Relaxed surfaces of CsK3SeS (R-3m)

Miller indices refer to the conventional cell with roughly a = 5.5 Å, c = 54.9 Å. A slab's termination, or an adsorbate's site, needn't be the most stable one. Unless it was free, the lattice is the bulk crystal's, which may come from another functional.

A (0001) slab (2 Cs, 6 K, 2 S and 2 Se atoms), relaxed in r2SCAN:
12
Lattice="5.4403 0 0 -2.7202 4.7115 0 0 0 32.1691" pbc="T T F"
Cs 0 0 8.174
Se 0 3.141 9.71
K 2.72 1.57 10.851
K 0 3.141 13.029
S 2.72 1.57 14.018
K 0 0 14.994
K 2.72 1.57 17.175
S 0 0 18.151
K 0 3.141 19.14
K 0 0 21.319
Se 0 3.141 22.459
Cs 2.72 1.57 23.996

A (10-14) slab (6 Cs, 18 K, 6 S and 6 Se atoms), relaxed in r2SCAN:
36
Lattice="5.4403 0 0 0 19.3141 0 0 0 27.7412" pbc="T T F"
Cs 2.72 5.195 7.83
K 0 10.291 8.462
K 0 19.129 8.465
K 2.72 14.703 8.636
Se 0 7.039 9.147
Se 2.72 1.466 9.326
S 2.72 11.683 9.572
S 0 16.172 9.639
Cs 0 3.424 10.374
K 2.72 8.593 10.43
K 0 13.162 10.7
K 2.72 17.701 10.669
Cs 0 6.671 12.68
K 2.72 1.494 12.76
K 2.72 11.702 12.782
K 0 16.259 12.836
Se 2.72 8.577 13.824
Se 0 3.075 13.917
S 0 13.198 13.882
S 2.72 17.768 13.859
K 2.72 14.707 14.905
K 0 10.158 14.982
K 0 19.264 14.959
Cs 2.72 4.981 15.061
K 2.72 17.804 17.041
K 0 13.265 17.073
K 0 3.059 17.311
Cs 2.72 8.228 17.367
S 2.72 14.794 18.103
S 0 19.283 18.169
Se 0 10.186 18.415
Se 2.72 4.613 18.594
K 0 16.263 19.105
K 2.72 1.361 19.28
K 2.72 11.837 19.276
Cs 0 6.457 19.911

A (0001) slab (4 Cs, 12 K, 4 S and 4 Se atoms), relaxed in r2SCAN with the first 12 atoms held:
24
Lattice="5.4403 0 0 -2.7202 4.7115 0 0 0 50.433" pbc="T T F"
K 2.72 1.57 17.168
S 0 0 18.165
K 0 3.141 19.166
K 0 0 21.343
Se 0 3.141 22.49
Cs 2.72 1.57 23.979
Cs 0 3.141 26.454
Se 2.72 1.57 27.943
K 0 0 29.09
K 2.72 1.57 31.267
S 0 0 32.268
K 0 3.141 33.265
Cs 0 0 8.174
Se 0 3.141 9.71
K 2.72 1.57 10.851
K 0 3.141 13.029
S 2.72 1.57 14.018
K 0 0 14.994
K 0 0 35.439
S 0 3.141 36.415
K 2.72 1.57 37.404
K 0 3.141 39.582
Se 2.72 1.57 40.723
Cs 0 0 42.259
